Relaxed structures from a DFT study of an O vacancy near the interface of HfO2/SiO2 on Si(001) (model 2)

They can include metastable forms and reference structures, such as a clean host or a free molecule. Learned potentials proposed many of the starting structures, and made any amorphous part.

A reaction's end (H4Hf33O129Si122), relaxed in r2SCAN:
288
Lattice="10.8885 0 0 0 10.8885 0 -0.2638 -0.329 39.0348" pbc="T T T"
O 7.953 8.015 0.202
O 2.751 8.098 0.251
O 2.666 2.606 0.355
Si 7.361 1.654 0.634
Si 1.661 6.921 0.588
Si 9.028 9.202 0.563
Si 1.575 1.454 0.739
Si 8.976 3.469 0.721
Si 6.839 6.909 0.679
Si 3.849 9.221 0.742
Si 3.75 3.741 0.801
Si 10.786 8.051 1.736
Si 5.47 2.553 1.857
Si 8.03 5.268 1.912
Si 10.774 2.566 1.963
Si 2.675 10.759 2.044
Si 8.1 10.791 2.045
Si 2.625 5.346 2.071
Si 5.371 8.066 2.087
Si 9.466 6.671 3.205
Si 4.096 1.239 3.318
Si 1.21 3.978 3.348
Si 6.697 3.95 3.33
Si 1.223 9.371 3.27
Si 9.521 1.185 3.398
Si 4.024 6.666 3.413
Si 6.702 9.471 3.406
Si 2.668 2.614 4.641
Si 8.119 8.041 4.636
Si 8.102 2.592 4.675
Si 5.37 5.29 4.739
Si 10.766 5.351 4.689
Si 2.608 8.048 4.677
Si 10.847 10.715 4.736
Si 5.354 10.794 4.775
Si 1.332 1.234 6.031
Si 6.753 6.686 6.032
Si 6.747 1.265 6.082
Si 3.99 3.951 6.08
Si 9.432 3.969 6.055
Si 1.267 6.687 6.05
Si 3.966 9.405 6.071
Si 9.451 9.378 6.069
Si 5.384 2.619 7.441
Si 10.837 2.599 7.378
Si 2.631 5.335 7.419
Si 8.085 5.334 7.422
Si 5.364 8.034 7.394
Si 10.813 8.031 7.434
Si 2.641 10.777 7.444
Si 8.091 10.764 7.42
Si 4.027 1.245 8.78
Si 9.469 1.25 8.756
Si 1.28 3.965 8.772
Si 6.733 4.001 8.813
Si 4.001 6.693 8.788
Si 9.444 6.682 8.792
Si 1.272 9.404 8.796
Si 6.722 9.39 8.77
Si 2.677 2.627 10.117
Si 8.144 2.64 10.132
Si 10.794 5.314 10.138
Si 10.766 10.741 10.137
Si 5.371 10.754 10.125
Si 5.361 5.359 10.178
Si 8.084 8.042 10.155
Si 2.652 8.066 10.168
Si 1.291 1.228 11.388
Si 6.778 1.233 11.414
Si 4.025 3.972 11.532
Si 1.246 6.687 11.484
Si 4.029 9.428 11.542
Si 9.47 3.995 11.572
Si 6.727 6.721 11.559
Si 9.405 9.398 11.559
Si 2.609 -0.066 12.806
Si 0.024 2.564 12.797
Si 5.462 2.555 12.792
Si 2.62 5.366 12.843
Si 8.027 -0.082 12.893
Si 10.771 8.009 12.899
Si 8.048 5.345 12.952
Si 5.421 8.132 12.957
Si 9.511 1.248 14.133
Si 4.008 1.294 14.124
Si 1.351 3.901 14.207
Si 4.007 6.726 14.198
Si 1.284 9.427 14.162
Si 6.725 3.873 14.287
Si 9.348 6.752 14.363
Si 6.634 9.618 14.436
Si 3.356 3.165 15.395
Si 4.939 4.943 15.372
Si 10.535 4.979 15.368
Si 2.837 8.298 15.497
Si 10.644 10.599 15.481
Si 8.399 2.715 15.561
Si 8.282 8.507 15.702
Si 4.862 10.735 15.8
O 9.427 3.926 15.958
O 9.526 9.519 16.05
O 3.844 9.453 16.1
O 0.546 5.385 16.64
H 0.387 0.35 16.669
H 5.231 5.24 16.804
O 2.102 7.578 16.761
O 8.098 1.883 16.937
O 3.753 2.664 16.939
O 7.599 8.237 17.187
Si 1.204 6.501 17.54
Si 4.578 1.499 17.729
O -0.032 7.293 18.211
Si 7.594 1.38 18.395
O 6.022 1.864 18.44
O 7.569 10.633 18.435
O 2.122 5.62 18.552
Si 7.591 9.027 18.607
O 3.54 1.37 19.026
O 3.919 7.374 19.099
O 4.208 9.905 19.376
O 6.348 8.465 19.513
O 8.898 8.582 19.454
O 8.576 1.959 19.557
Si 10.338 7.856 19.618
Si 3.073 6.143 19.73
Si 4.776 8.49 19.888
Si 3.634 0.278 20.186
O 4.166 5.106 20.271
O 0.586 8.728 20.291
O 10.422 3.758 20.562
O 9.954 6.555 20.576
Si 9.611 2.343 20.796
O 6.778 5.764 20.78
O 2.229 -0.164 20.926
O 2.027 6.533 20.936
O 10.714 1.106 20.97
Si 5.413 5.075 21.3
O 4.585 0.669 21.426
O 4.26 8.346 21.439
O 5.581 3.527 21.687
Hf 8.255 6.671 21.715
Hf 1.956 8.48 21.733
O 6.975 10.437 21.703
Hf 0.236 5.194 21.817
Si 1.011 0.511 21.893
O 8.76 2.393 22.186
O 9.109 8.616 22.235
Si 5.676 0.195 22.487
O 6.824 7.933 22.645
Si 7.704 9.336 22.659
O 0.673 9.992 22.683
O 9.195 5.402 22.822
O 5.07 5.731 22.805
O 1.662 1.559 22.892
O 0.566 7.336 22.982
O -0.005 3.669 23.053
O 2.032 4.988 23.13
O 6.072 1.46 23.437
O 2.916 8.172 23.54
Hf 5.404 3.485 23.624
Hf 4.918 7.696 23.626
O 5.369 9.963 23.657
Hf 9.114 3.296 23.916
Hf 10.373 8.844 24.039
Hf 1.622 3.156 24.114
O 8.126 10.043 24.053
O 3.678 2.75 24.309
O 7.198 3.962 24.27
Hf 1.95 6.533 24.472
O 8.947 7.711 24.98
Hf 6.682 0.35 25.206
O -0.124 2.384 25.204
O 3.81 6.512 25.178
O 8.264 1.829 25.257
O 0.63 5.202 25.342
O 6.143 7.48 25.283
O 0.079 10.238 25.42
O 0.656 7.808 25.627
O 5.21 4.323 25.86
O 9.093 4.453 25.917
O 5.829 1.913 26.122
O 2.051 3.329 26.135
Hf 9.96 6.315 26.12
Hf 9.802 0.808 26.281
Hf 3.911 2.672 26.422
Hf 7.171 3.563 26.391
O 5.711 9.991 26.429
Hf 7.484 8.525 26.458
O 8.212 10.448 26.532
Hf 5.162 6.24 26.749
Hf 0.225 3.687 27.016
O 3.318 0.877 27.198
Hf 1.213 9.423 27.156
O 3.094 8.712 27.273
O 6.848 5.203 27.52
O 8.949 7.518 27.485
O 9.722 2.305 27.674
O 6.238 7.734 27.849
O 0.045 0.026 27.885
O -0.163 5.534 27.86
Hf 4.509 10.06 28.129
O 3.816 6.1 28.235
O 7.232 2.764 28.296
O 3.851 3.375 28.33
O 1.112 2.668 28.509
O 0.749 8.03 28.497
O 6.458 10.058 29.081
Hf 2.836 1.719 29.151
Hf 2.727 7.611 29.24
O 2.352 10.187 29.18
Hf 9.918 7.105 29.293
O 4.633 0.81 29.378
Hf 10.483 1.354 29.44
Hf 7.162 4.465 29.515
O 8.603 0.707 29.618
Hf 6.606 1.24 29.562
O 8.874 5.413 29.733
O 4.423 8.556 29.655
Hf 6.377 8.07 29.901
Hf 4.103 4.659 29.995
O 5.905 5.975 29.984
O 8.517 8.369 30.086
O 5.66 3.149 30.261
O 1.43 1.223 30.512
O 2.691 5.951 30.501
O 2.896 3.166 30.81
O 10.487 10.408 30.791
O 10.463 2.828 31.029
O -0.169 6.427 30.999
O 1.854 8.193 31.047
Hf 1.622 10.162 31.177
Hf 8.51 10.272 31.239
O 7.843 3.788 31.367
O 7.02 1.079 31.5
Hf 9.692 4.7 31.563
O 6.755 9.178 31.671
Hf 1.358 2.692 32.02
O 3.37 10.391 32.044
O 4.931 4.69 32.136
Hf 1.55 6.51 32.237
Hf 6.15 2.842 32.32
O 0.799 4.565 32.472
O 5.399 7.38 32.562
O 1.111 0.71 32.917
O 4.715 1.582 32.901
Si 4.745 5.975 33.139
Si 6.176 8.704 33.121
O 8.843 10.328 33.213
Si 4.186 0.116 33.284
O 9.006 5.378 33.27
O 3.183 6.235 33.344
O 0.586 7.608 33.571
O 5.276 9.887 33.752
O 6.581 3.32 34.179
O 7.399 8.412 34.155
Si 1.662 0.907 34.429
O 1.591 2.606 34.376
O 5.613 5.754 34.474
O 3.147 0.325 34.554
Si 8.543 9.524 34.588
Si 9.252 5.148 34.838
O 10.2 3.817 34.991
Si 0.046 7.649 35.077
Si 6.41 4.544 35.198
O 9.915 8.905 35.211
Si 0.812 3.571 35.519
O 10.051 6.365 35.507
O 0.756 0.396 35.651
O 7.888 4.99 35.679
O 1.644 4.908 35.752
O 7.9 10.389 35.82
O 1.343 7.553 36.086
O 5.507 4.271 36.51
Si 1.944 6.181 36.733
O 0.742 2.674 36.862
O 3.563 6.197 36.915
Si 0.231 1.138 37.006
O 9.519 1.096 37.088
Si 8.348 -0.012 37.293
Si 4.697 5.207 37.546
O 7.123 0.693 38.116
O 1.168 5.907 38.148
O 8.995 9.663 38.177
O 0.85 0.476 38.337
H 9.093 3.528 38.372
O 5.762 6.088 38.388
O 3.937 4.144 38.473
H 4.219 9.49 38.573

A reaction's end (H6Hf33O130Si122), relaxed in HSE06:
291
Lattice="10.8885 0 0 0 10.8885 0 -0.2638 -0.329 39.0348" pbc="T T T"
O 7.955 8.001 0.225
O 2.735 8.096 0.288
O 2.67 2.601 0.383
Si 1.652 6.918 0.62
Si 9.023 9.191 0.583
Si 7.362 1.647 0.66
Si 6.836 6.901 0.694
Si 1.58 1.449 0.753
Si 8.97 3.459 0.752
Si 3.752 3.734 0.825
Si 3.84 9.214 0.763
Si 10.776 8.044 1.76
Si 5.469 2.543 1.876
Si 8.024 5.261 1.931
Si 10.773 2.554 1.978
Si 2.621 5.337 2.089
Si 5.367 8.057 2.098
Si 2.671 10.753 2.062
Si 8.094 10.779 2.062
Si 9.46 6.662 3.22
Si 4.094 1.23 3.331
Si 6.693 3.942 3.343
Si 1.216 9.365 3.283
Si 9.519 1.173 3.407
Si 1.205 3.968 3.36
Si 4.022 6.658 3.424
Si 6.695 9.46 3.417
Si 2.664 2.604 4.647
Si 8.112 8.03 4.642
Si 8.099 2.581 4.677
Si 5.364 5.279 4.746
Si 10.76 5.339 4.696
Si 2.603 8.039 4.681
Si 10.84 10.705 4.744
Si 5.347 10.783 4.784
Si 1.325 1.224 6.03
Si 6.747 6.675 6.033
Si 6.743 1.255 6.082
Si 3.984 3.941 6.082
Si 9.426 3.956 6.056
Si 1.262 6.677 6.05
Si 3.958 9.393 6.072
Si 9.444 9.367 6.071
Si 5.379 2.608 7.435
Si 10.831 2.587 7.374
Si 2.625 5.325 7.415
Si 8.077 5.321 7.417
Si 5.356 8.021 7.39
Si 10.807 8.021 7.428
Si 2.63 10.765 7.438
Si 8.084 10.752 7.417
Si 9.462 1.239 8.748
Si 4.017 1.232 8.762
Si 1.273 3.954 8.763
Si 6.726 3.988 8.805
Si 3.994 6.68 8.782
Si 9.436 6.67 8.778
Si 1.264 9.392 8.79
Si 6.714 9.377 8.759
Si 2.672 2.614 10.099
Si 8.137 2.628 10.12
Si 10.784 5.304 10.12
Si 8.076 8.027 10.137
Si 5.356 10.74 10.101
Si 10.755 10.729 10.126
Si 5.354 5.343 10.168
Si 2.644 8.051 10.154
Si 1.285 1.219 11.366
Si 6.756 1.22 11.382
Si 4.018 3.952 11.518
Si 1.236 6.673 11.463
Si 6.724 6.705 11.541
Si 4.021 9.415 11.52
Si 9.389 9.384 11.54
Si 9.465 3.988 11.553
Si 2.601 -0.079 12.777
Si 5.456 2.536 12.776
Si 0.019 2.558 12.769
Si 2.606 5.343 12.815
Si 7.992 -0.099 12.853
Si 8.043 5.33 12.935
Si 10.762 7.997 12.871
Si 5.418 8.118 12.927
Si 9.479 1.235 14.062
Si 4.002 1.27 14.1
Si 4.005 6.7 14.147
Si 1.267 9.424 14.126
Si 1.352 3.881 14.192
Si 6.724 3.853 14.267
Si 9.348 6.739 14.337
Si 6.615 9.6 14.414
Si 4.931 4.922 15.333
Si 10.534 4.963 15.346
Si 3.359 3.138 15.37
Si 2.827 8.27 15.427
Si 10.616 10.617 15.416
Si 8.406 2.69 15.529
Si 8.285 8.5 15.666
Si 4.843 10.71 15.78
O 9.422 3.91 15.912
O 9.522 9.518 15.993
O 3.822 9.422 16.067
H 0.323 0.447 16.56
O 0.525 5.359 16.636
O 2.094 7.545 16.697
H 5.22 5.237 16.761
O 8.155 1.847 16.907
O 3.772 2.64 16.908
O 7.616 8.228 17.156
Si 1.217 6.474 17.508
Si 4.599 1.493 17.717
H 2.28 9.622 17.786
O 0.009 7.277 18.212
O 1.745 10.301 18.201
Si 7.635 1.355 18.361
O 6.071 1.848 18.37
O 7.599 10.607 18.426
O 2.16 5.618 18.513
Si 7.604 9.002 18.581
H 1.212 9.832 18.854
O 3.628 1.431 19.06
O 3.883 7.435 19.075
O 8.901 8.534 19.434
O 4.308 9.946 19.389
O 8.609 1.932 19.534
O 6.363 8.426 19.482
Si 10.345 7.827 19.606
Si 3.085 6.168 19.7
Si 4.797 8.5 19.877
Si 3.646 0.292 20.17
O 4.203 5.163 20.24
O 0.576 8.735 20.27
O 10.442 3.734 20.551
O 9.971 6.543 20.577
Si 9.633 2.321 20.779
O 6.802 5.747 20.79
O 2.028 6.536 20.9
O 2.26 10.707 20.946
O 10.743 1.092 20.969
Si 5.423 5.082 21.293
O 4.572 0.665 21.441
O 4.267 8.332 21.418
O 5.559 3.531 21.672
Hf 8.268 6.668 21.713
Hf 1.972 8.469 21.726
O 6.968 10.426 21.723
Hf 0.241 5.168 21.807
Si 1.035 0.498 21.895
O 8.778 2.374 22.166
O 9.096 8.624 22.251
Si 5.658 0.18 22.491
O 6.821 7.912 22.638
Si 7.68 9.32 22.679
O 0.689 9.976 22.675
O 9.213 5.39 22.801
O 5.078 5.724 22.798
O 1.67 1.54 22.905
O -0.003 3.648 23.048
O 0.58 7.329 22.968
O 2.021 4.976 23.118
O 6.053 1.444 23.443
O 2.92 8.147 23.514
Hf 5.407 3.483 23.608
Hf 4.923 7.691 23.625
O 5.351 9.94 23.648
Hf 9.114 3.275 23.902
Hf 10.39 8.823 24.027
Hf 1.617 3.142 24.113
O 8.067 9.996 24.095
O 3.679 2.778 24.314
O 7.202 3.944 24.256
Hf 1.957 6.52 24.461
O 8.961 7.688 24.959
Hf 6.674 0.361 25.215
O -0.127 2.373 25.2
O 3.813 6.525 25.18
O 8.268 1.821 25.254
O 0.645 5.191 25.345
O 6.145 7.486 25.278
O 0.059 10.213 25.422
O 0.66 7.789 25.602
O 5.224 4.352 25.848
O 9.096 4.445 25.895
O 5.826 1.944 26.106
O 2.045 3.307 26.133
Hf 9.972 6.304 26.113
Hf 9.806 0.8 26.287
Hf 3.927 2.73 26.415
Hf 7.176 3.574 26.383
Hf 7.518 8.533 26.417
O 5.705 10.019 26.436
O 8.21 10.459 26.541
Hf 5.173 6.27 26.759
Hf 0.222 3.674 27.012
O 3.094 8.78 27.226
Hf 1.194 9.389 27.162
O 3.356 0.963 27.268
O 6.847 5.204 27.52
O 8.98 7.533 27.462
O 9.736 2.291 27.676
O 6.295 7.749 27.823
O 0.067 0.027 27.882
O 10.693 5.506 27.851
Hf 4.489 10.112 28.128
O 7.227 2.771 28.293
O 3.875 3.492 28.32
O 3.836 6.191 28.256
O 1.115 2.692 28.523
O 0.75 7.966 28.47
O 6.464 10.106 29.069
Hf 2.904 1.885 29.178
O 2.317 10.004 29.208
Hf 9.922 7.088 29.289
Hf 2.723 7.71 29.281
O 4.61 0.82 29.437
Hf 10.52 1.352 29.447
Hf 7.169 4.469 29.512
Hf 6.607 1.252 29.576
O 4.471 8.596 29.63
O 8.619 0.748 29.657
O 8.875 5.415 29.75
Hf 6.421 8.12 29.855
Hf 4.137 4.778 30.011
O 5.944 6.016 29.981
O 8.555 8.407 30.064
O 5.653 3.186 30.261
O 1.515 1.232 30.492
O 2.723 6.035 30.532
O 2.899 3.268 30.807
O 10.506 10.471 30.814
O 10.501 2.823 31.035
O -0.163 6.408 30.998
O 1.808 8.21 31.099
Hf 1.636 10.178 31.198
Hf 8.527 10.301 31.261
O 7.849 3.776 31.359
O 7.006 1.089 31.514
Hf 9.699 4.688 31.572
O 6.792 9.155 31.673
Hf 1.386 2.711 32.023
O 4.959 4.749 32.135
O 3.375 10.369 32.083
Hf 6.14 2.867 32.318
Hf 1.545 6.512 32.261
O 0.797 4.563 32.484
O 5.355 7.433 32.639
O 1.148 0.749 32.928
O 4.67 1.622 32.857
Si 6.185 8.738 33.133
Si 4.74 6.005 33.173
O 8.85 10.339 33.234
Si 4.196 0.149 33.284
O 9.012 5.346 33.285
O 3.172 6.213 33.369
O 0.575 7.581 33.605
O 5.332 9.967 33.74
O 6.542 3.314 34.188
O 7.397 8.435 34.171
Si 1.689 0.935 34.445
O 1.603 2.627 34.402
O 5.61 5.754 34.498
O 3.177 0.363 34.569
Si 8.546 9.534 34.607
Si 9.245 5.133 34.855
O 10.204 3.814 35.019
Si 0.029 7.636 35.105
Si 6.393 4.535 35.212
O 9.912 8.902 35.224
Si 0.812 3.571 35.547
O 10.021 6.361 35.527
O 0.782 0.406 35.658
O 7.879 4.957 35.684
O 1.633 4.91 35.792
O 7.909 10.393 35.843
O 1.32 7.543 36.119
O 5.493 4.271 36.526
Si 1.931 6.18 36.77
O 0.743 2.668 36.882
Si 0.248 1.129 37.018
O 3.548 6.191 36.954
O 9.539 1.074 37.107
Si 8.357 -0.017 37.317
Si 4.692 5.203 37.569
O 7.138 0.695 38.14
O 1.155 5.909 38.182
O 8.99 9.654 38.202
O 0.87 0.473 38.348
H 9.08 3.514 38.401
O 5.762 6.081 38.404
O 3.951 4.136 38.503
H 4.202 9.479 38.588

A reaction's end (H6Hf33O130Si122), relaxed in HSE06:
291
Lattice="10.8885 0 0 0 10.8885 0 -0.2638 -0.329 39.0348" pbc="T T T"
O 8.002 7.945 0.196
O 2.778 8.035 0.277
O 2.721 2.543 0.357
Si 1.686 6.868 0.615
Si 9.061 9.143 0.554
Si 1.625 1.397 0.73
Si 7.395 1.599 0.66
Si 9.016 3.402 0.736
Si 6.88 6.848 0.664
Si 3.889 9.154 0.739
Si 3.79 3.685 0.808
Si 10.816 7.997 1.741
Si 5.509 2.496 1.861
Si 8.07 5.208 1.903
Si 10.822 2.496 1.957
Si 2.72 10.697 2.031
Si 8.142 10.723 2.042
Si 2.661 5.28 2.075
Si 5.416 7.996 2.072
Si 9.51 6.6 3.193
Si 4.145 1.167 3.306
Si 1.257 3.902 3.341
Si 6.749 3.884 3.32
Si 1.272 9.306 3.257
Si 9.577 1.106 3.383
Si 4.078 6.591 3.397
Si 6.753 9.39 3.388
Si 2.719 2.538 4.624
Si 8.157 2.514 4.647
Si 2.662 7.973 4.649
Si 8.168 7.964 4.618
Si 5.421 5.215 4.722
Si 10.814 5.275 4.667
Si 0.012 10.64 4.722
Si 5.408 10.711 4.746
Si 1.389 1.154 6.008
Si 6.809 1.173 6.043
Si 9.49 3.884 6.024
Si 1.327 6.605 6.015
Si 6.809 6.604 6.006
Si 4.028 9.319 6.035
Si 9.508 9.294 6.043
Si 4.048 3.869 6.055
Si 0.005 2.517 7.349
Si 5.441 2.514 7.39
Si 8.142 5.244 7.38
Si 2.688 5.254 7.383
Si -0.012 7.945 7.393
Si 5.422 7.95 7.36
Si 2.707 10.689 7.398
Si 8.157 10.683 7.388
Si 4.085 1.148 8.736
Si 9.54 1.16 8.73
Si 1.345 3.878 8.733
Si 6.803 3.877 8.742
Si 4.062 6.605 8.748
Si 9.514 6.584 8.737
Si 1.348 9.315 8.74
Si 6.79 9.302 8.723
Si 2.731 2.525 10.07
Si 8.21 2.549 10.097
Si -0.031 5.22 10.092
Si 5.42 5.212 10.078
Si 8.164 7.949 10.083
Si 2.709 7.981 10.122
Si -0.017 10.656 10.086
Si 5.436 10.662 10.072
Si 1.365 1.146 11.383
Si 6.831 1.143 11.364
Si 6.814 6.546 11.401
Si 1.305 6.595 11.433
Si 4.089 3.856 11.465
Si 9.558 3.892 11.537
Si 4.091 9.344 11.483
Si 9.52 9.299 11.467
Si 5.482 7.903 12.734
Si 0.086 2.468 12.814
Si 5.513 2.461 12.757
Si 2.668 5.233 12.753
Si 8.153 10.706 12.759
Si 2.72 10.773 12.8
Si 8.135 5.26 12.869
Si -0.041 7.921 12.856
Si 9.537 1.144 14.132
Si 4.068 6.578 14.055
Si 6.795 9.307 14.066
Si 1.37 9.356 14.098
Si 4.126 1.221 14.19
Si 1.456 3.817 14.206
Si 6.814 3.804 14.189
Si 9.425 6.635 14.318
Si 5.053 4.87 15.28
Si 2.942 8.167 15.35
Si 10.618 4.892 15.358
Si 5.181 10.371 15.36
Si 10.701 10.484 15.431
Si 8.416 2.659 15.54
Si 3.445 3.132 15.467
Si 8.32 8.399 15.615
O 9.521 3.809 15.905
O 4.117 9.192 15.871
O 9.564 9.406 15.947
H 5.991 -0.063 16.503
H 0.421 0.204 16.644
O 2.147 7.527 16.627
H 5.387 5.264 16.677
O 0.508 5.394 16.678
O 7.966 1.978 16.956
O 3.663 2.977 17.125
O 7.543 8.323 17.087
O 3.727 0.514 17.256
Si 1.212 6.552 17.493
H 3.777 10.554 17.698
Si 4.251 1.819 18.077
O 0.02 7.407 18.175
Si 7.454 1.443 18.396
O 5.852 1.853 18.446
O 7.546 10.699 18.437
Si 7.522 9.087 18.524
O 2.132 5.744 18.556
O 3.701 7.71 19.154
O 6.225 8.591 19.406
O 8.808 8.563 19.373
O 3.449 1.813 19.513
O 8.416 2.045 19.577
Si 10.291 7.917 19.566
O 4.2 10.217 19.559
Si 3.016 6.355 19.739
Si 4.702 8.716 19.939
O 4.187 5.388 20.233
O 0.475 8.825 20.297
Si 3.527 0.508 20.434
O 9.918 6.622 20.538
O 10.313 3.818 20.561
Si 9.475 2.424 20.801
O 6.762 5.857 20.806
O 2.098 -0.069 20.984
O 10.575 1.184 20.996
O 1.955 6.649 20.951
Si 5.373 5.218 21.309
O 4.258 8.492 21.49
O 4.4 0.767 21.742
O 5.464 3.657 21.672
Hf 8.233 6.783 21.705
Hf 0.159 5.247 21.801
Hf 1.833 8.583 21.754
O 6.856 10.52 21.751
Si 0.867 0.606 21.929
O 8.655 2.494 22.204
O 9.035 8.717 22.218
Si 5.62 0.277 22.621
O 6.778 8.017 22.675
Si 7.638 9.425 22.679
O 0.548 10.085 22.71
O 9.169 5.51 22.807
O 5.033 5.836 22.823
O 1.546 1.646 22.911
O 0.494 7.447 22.998
O -0.078 3.737 23.059
O 1.948 5.07 23.121
O 6.062 1.555 23.518
O 2.859 8.242 23.53
Hf 5.35 3.58 23.617
Hf 4.867 7.783 23.653
O 5.378 10.042 23.788
Hf 9.056 3.365 23.941
Hf 1.555 3.248 24.126
Hf 10.282 8.93 24.069
O 8.122 10.134 24.051
O 3.626 2.84 24.308
O 7.144 4.03 24.283
Hf 1.889 6.618 24.465
O 8.882 7.774 25.009
O 10.714 2.455 25.219
O 3.749 6.592 25.185
Hf 6.67 0.421 25.275
O 8.229 1.905 25.307
O 6.085 7.548 25.319
O 0.595 5.26 25.355
O 0.042 10.292 25.449
O 0.592 7.863 25.631
O 5.159 4.391 25.848
O 9.04 4.52 25.922
O 2.002 3.374 26.145
Hf 9.92 6.376 26.136
O 5.786 1.975 26.179
Hf 9.784 0.87 26.309
Hf 3.873 2.753 26.415
Hf 7.117 3.627 26.405
Hf 7.441 8.574 26.493
O 5.702 10.062 26.499
O 8.201 10.496 26.541
Hf 5.103 6.309 26.767
Hf 0.189 3.742 27.038
O 3.066 8.799 27.249
Hf 1.173 9.451 27.183
O 3.292 0.985 27.266
O 6.77 5.244 27.544
O 8.912 7.559 27.509
O 9.715 2.352 27.702
O 0.046 0.089 27.899
O 10.666 5.574 27.867
O 6.211 7.775 27.872
Hf 4.461 10.127 28.166
O 7.221 2.818 28.311
O 3.841 3.506 28.323
O 3.781 6.209 28.269
O 1.086 2.754 28.546
O 0.708 8.03 28.49
O 6.436 10.12 29.108
Hf 2.862 1.898 29.174
O 2.297 10.055 29.215
Hf 9.892 7.129 29.317
Hf 2.682 7.729 29.291
O 4.587 0.858 29.427
Hf 10.486 1.399 29.464
Hf 7.14 4.505 29.532
O 8.591 0.77 29.646
Hf 6.585 1.285 29.575
O 4.422 8.62 29.67
O 8.847 5.449 29.767
Hf 6.366 8.134 29.911
Hf 4.101 4.788 30.018
O 5.899 6.037 30.01
O 8.512 8.429 30.099
O 5.629 3.208 30.265
O 1.478 1.263 30.5
O 2.693 6.054 30.542
O 2.877 3.28 30.818
O 10.477 10.497 30.813
O -0.188 6.435 31.018
O 10.469 2.851 31.059
O 1.774 8.237 31.107
Hf 1.607 10.207 31.205
Hf 8.497 10.322 31.257
O 7.822 3.81 31.373
O 6.989 1.117 31.509
Hf 9.674 4.717 31.589
O 6.753 9.199 31.697
Hf 1.362 2.733 32.034
O 4.927 4.753 32.147
O 3.354 10.392 32.082
Hf 6.117 2.881 32.321
Hf 1.529 6.532 32.272
O 0.781 4.587 32.494
O 5.361 7.434 32.626
O 1.122 0.757 32.922
O 4.668 1.623 32.883
Si 4.728 6.016 33.176
Si 6.165 8.748 33.151
O 8.844 10.337 33.229
Si 4.176 0.153 33.295
O 9.002 5.366 33.308
O 3.164 6.248 33.376
O 0.567 7.59 33.626
O 5.291 9.955 33.768
O 6.56 3.33 34.177
O 7.385 8.44 34.176
Si 1.664 0.937 34.438
O 1.579 2.629 34.395
O 5.606 5.765 34.496
O 3.15 0.366 34.572
Si 8.544 9.534 34.603
Si 9.238 5.142 34.877
O 10.189 3.817 35.038
Si 0.027 7.638 35.126
Si 6.393 4.542 35.204
O 9.904 8.9 35.232
O 0.752 0.402 35.642
Si 0.801 3.569 35.552
O 10.021 6.362 35.553
O 7.868 4.973 35.701
O 1.632 4.903 35.78
O 7.912 10.399 35.835
O 1.323 7.536 36.135
O 5.48 4.245 36.499
Si 1.939 6.165 36.768
O 0.744 2.656 36.881
O 3.556 6.17 36.949
Si 0.25 1.116 37.017
O 9.543 1.06 37.13
Si 8.369 -0.044 37.315
Si 4.701 5.178 37.555
O 7.145 0.648 38.142
O 1.169 5.868 38.176
O 9.012 9.614 38.175
O 0.899 0.439 38.322
H 9.121 3.456 38.384
O 5.791 6.044 38.377
O 3.972 4.108 38.493
H 4.248 9.408 38.558
